Relaxed surfaces of AlCMn3 (Pm-3m)

Miller indices refer to the conventional cell with roughly a = 3.9 Å. A slab's termination, or an adsorbate's site, needn't be the most stable one. Unless it was free, the lattice is the bulk crystal's, which may come from another functional.

A (100) slab with OH added as an adsorbate (4 Al, 4 C, 1 H, 12 Mn and 1 O atoms, net moment 9.4 μB), relaxed in RPBE with the first 10 atoms held:
22
Lattice="3.8404 3.8404 0 -3.8404 3.8404 0 0 0 20.1054" pbc="T T F"
C -1.92 1.92 5.738
C 1.92 1.92 5.738
Mn 0 1.92 6.03
Mn -1.92 3.84 6.03
Mn 1.92 3.84 6.03
Mn 0 5.761 6.03
Al 0 0 7.849
Mn -1.92 1.92 7.823
Mn 1.92 1.92 7.823
Al 0 3.84 7.849
Mn 0.014 1.92 9.588
Mn 0.02 5.761 9.644
C -1.897 1.92 9.724
Mn 1.914 3.83 9.714
Mn -1.927 3.851 9.714
C -1.91 5.761 9.816
Al -0.126 4.158 11.6
Al -0.126 7.363 11.6
Mn -1.594 1.92 11.71
Mn 1.205 1.92 11.823
O -0.707 5.761 12.845
H -0.713 5.761 13.821

A (100) slab (4 Al, 4 C and 12 Mn atoms, net moment 9.1 μB), relaxed in RPBE with the first 10 atoms held:
20
Lattice="3.8404 3.8404 0 -3.8404 3.8404 0 0 0 20.1054" pbc="T T F"
C -1.92 1.92 5.738
C 1.92 1.92 5.738
Mn 0 1.92 6.03
Mn -1.92 3.84 6.03
Mn 1.92 3.84 6.03
Mn 0 5.761 6.03
Al 0 0 7.849
Mn -1.92 1.92 7.823
Mn 1.92 1.92 7.823
Al 0 3.84 7.849
C -1.92 1.92 9.743
Mn -0.001 1.92 9.696
C 1.919 1.92 9.743
Mn -1.921 3.84 9.696
Mn 1.92 3.84 9.696
Mn -0.001 5.761 9.697
Al -3.84 3.84 11.497
Al 0.001 3.841 11.497
Mn -1.912 1.92 11.773
Mn 1.911 1.92 11.774
